Relaxed crystal structures

PtCd4 (I4/m), relaxed in r2SCAN:
{"group": "I4/m", "cell": {"a": 6.742, "c": 4.168}, "sites": [["Pt", "2a", 0, 0, 0], ["Cd", "8h", 0.2076, 0.3961, 0]]}

AuCd4 (Im-3m), relaxed in r2SCAN:
{"group": "Im-3m", "cell": {"a": 6.308}, "sites": [["Au", "2a", 0, 0, 0], ["Cd", "8c", 0.25, 0.25, 0.25]]}

PtCd2Zn2 (Pn-3m), relaxed in r2SCAN:
{"group": "Pn-3m", "origin": 1, "cell": {"a": 5.996}, "sites": [["Pt", "2a", 0, 0, 0], ["Zn", "4b", 0.25, 0.25, 0.25], ["Cd", "4c", 0.75, 0.75, 0.75]]}

PtCd3Zn (R-3m), relaxed in r2SCAN:
{"group": "R-3m", "cell": {"a": 8.871, "c": 4.99}, "sites": [["Pt", "3a", 0, 0, 0], ["Zn", "3b", 0, 0, 0.5], ["Cd", "9d", 0.5, 0, 0.5]]}

Pt2AgCd7 (R-3m), relaxed in r2SCAN:
{"group": "R-3m", "cell": {"a": 8.737, "c": 10.916}, "sites": [["Ag", "3a", 0, 0, 0], ["Cd", "3b", 0, 0, 0.5], ["Cd", "9d", 0.5, 0, 0.5], ["Cd", "9e", 0.5, 0, 0], ["Pt", "6c", 0, 0, 0.2533]]}

PtCd3Zn (Cmcm), relaxed in r2SCAN:
{"group": "Cmcm", "cell": {"a": 8.836, "b": 8.393, "c": 6.124}, "sites": [["Zn", "4a", 0, 0, 0], ["Cd", "4b", 0, 0.5, 0], ["Cd", "8d", 0.25, 0.25, 0], ["Pt", "4c", 0, 0.2315, 0.25]]}

Pt2Cd7Zn (R-3m), relaxed in r2SCAN:
{"group": "R-3m", "cell": {"a": 8.848, "c": 10.371}, "sites": [["Zn", "3a", 0, 0, 0], ["Cd", "3b", 0, 0, 0.5], ["Cd", "9d", 0.5, 0, 0.5], ["Cd", "9e", 0.5, 0, 0], ["Pt", "6c", 0, 0, 0.2406]]}

PtCd3Zn (Cmme), relaxed in r2SCAN:
{"group": "Cmme", "cell": {"a": 8.836, "b": 6.135, "c": 8.375}, "sites": [["Zn", "4c", 0, 0, 0], ["Cd", "4d", 0, 0, 0.5], ["Cd", "8l", 0.25, 0, 0.2333], ["Pt", "4g", 0, 0.25, 0.2322]]}
